Relaxed point defects in Y17Pr6Pt7Mg4 (P63mc)

Each is one defect in a periodic cell, named by the atoms that it adds and removes. Nearby atoms may have rearranged, and its site needn't be the most stable one. Unless it was free, the lattice is the bulk crystal's, which may come from another functional.

One interstitial H atom (HMg8Pr12Pt14Y34), relaxed in PBEsol with the lattice free:
69
Lattice="4.8957 8.4734 -0.004 4.892 -8.4713 0.0101 -0.014 0.0185 -22.1086" pbc="T T T"
Pt 2.15 1.127 -20.721
Pt 7.675 1.246 -20.705
Pt 4.863 6.043 -20.697
H 5.618 -4.524 -20.157
Y 4.899 0.701 -20.212
Y 2.95 3.907 -20.195
Y 6.7 3.898 -20.202
Y 4.927 -6.303 -19.121
Y 1.904 -1.137 -19.115
Y 7.87 -1.076 -19.119
Y 4.918 -2.861 -18.954
Pt 2.784 -4.034 -17.504
Pt 4.917 -0.39 -17.524
Pt 7.034 -4.056 -17.405
Y 3.056 1.745 -17.28
Y 6.749 1.769 -17.273
Y 4.891 4.965 -17.274
Mg 0.007 -0.009 -16.62
Y 4.897 -5.058 -15.874
Y 2.972 -1.703 -15.897
Y 6.828 -1.691 -15.872
Pr 4.894 0.73 -14.23
Pr 3.075 3.879 -14.242
Pr 6.721 3.887 -14.24
Pt 4.889 -2.812 -14.114
Mg 1.55 0.891 -14.079
Mg 8.246 0.901 -14.075
Mg 4.901 6.699 -14.082
Y 4.891 -4.921 -12.21
Y 3.068 -1.76 -12.212
Y 6.718 -1.759 -12.211
Pr 3.107 1.806 -11.232
Pr 6.677 1.807 -11.232
Pr 4.896 4.899 -11.238
Y 0 0.009 -11.114
Pt 4.895 -6.025 -9.63
Pt 2.109 -1.209 -9.632
Pt 7.677 -1.204 -9.631
Y 3.041 -3.882 -9.159
Y 6.742 -3.877 -9.159
Y 4.894 -0.676 -9.162
Y 1.91 1.113 -8.069
Y 7.879 1.117 -8.066
Y 4.893 6.282 -8.069
Y 4.896 2.837 -7.947
Pt 4.89 0.408 -6.466
Pt 2.787 4.054 -6.472
Pt 7 4.054 -6.458
Y 4.893 -4.947 -6.24
Y 3.043 -1.744 -6.244
Y 6.737 -1.742 -6.241
Mg 4.891 -8.451 -5.574
Y 4.885 5.067 -4.85
Y 2.955 1.723 -4.849
Y 6.823 1.721 -4.845
Pr 3.051 -3.851 -3.217
Pr 6.702 -3.857 -3.199
Pr 4.884 -0.699 -3.2
Mg 1.534 -0.875 -3.053
Mg 8.241 -0.875 -3.051
Pt 4.887 2.833 -3.081
Mg 4.885 -6.666 -3.028
Y 3.037 1.809 -1.173
Y 6.708 1.794 -1.174
Y 4.874 4.941 -1.17
Pr 3.077 -1.755 -0.203
Pr 6.702 -1.736 -0.216
Y 4.896 -8.458 -0.061
Pr 4.856 -4.821 -0.135
